Hexagonal CuMg4As3 from first principles

CuMg4As3 was derived from CuZn4As3 (P-6m2; itself a randomly generated crystal) by replacing Zn by Cd, then replacing Cd by Mg.

How was it computed?
We optimised the atoms and lattice with plane-wave PBEsol in Quantum ESPRESSO, keeping the symmetry. For comparison we relaxed it with the machine-learned potential PET-OMAD-S.

Computing times, on virtual CPUs of a shared server
Method | k-points | One run
PBEsol (Quantum ESPRESSO) | 10×10×4 | 2 min on 8 CPUs
PET-OMAD-S | n/a | under 1 s on 1 CPU
One run is the wall time to compute the 8-atom cell from scratch, at fixed geometry with those k-points, plus any analysis of its bands, orbitals and charges, which differs between methods.

The cell's proportions changed by 22% as it relaxed. A machine-learned potential finds that this structure, once disturbed, distorts and gains at least 183 meV per atom. The density of states is a broadened average over interpolated bands, and can be 20% or more from the value at the Fermi level itself.

Where are the atoms?
The crystal is hexagonal (P-6m2). Its primitive cell in POSCAR format:
CuMg4As3
1.0
4.3839 0 0
-2.192 3.7966 0
0 0 10.1193
Cu Mg As
1 4 3
Direct
0.6667 0.3333 0.5
0 0 0
0.3333 0.6667 0.237
0 0 0.5
0.3333 0.6667 0.763
0.6667 0.3333 0.1674
0.3333 0.6667 0.5
0.6667 0.3333 0.8326

What does the calculation predict?
Property | PBEsol | PET-OMAD-S
Formation energy (eV/atom) | −0.221 | −0.233
Volume per atom (Å³) | 21.05 | 21.11
Density of states at E_F (states/eV per atom) | 0.17 | n/a

It has no band gap in PBEsol.

What is known of its stability?
At 0 K, PET-OMAD-S finds it unstable, with imaginary vibration at the zone centre (down to 138i cm⁻¹).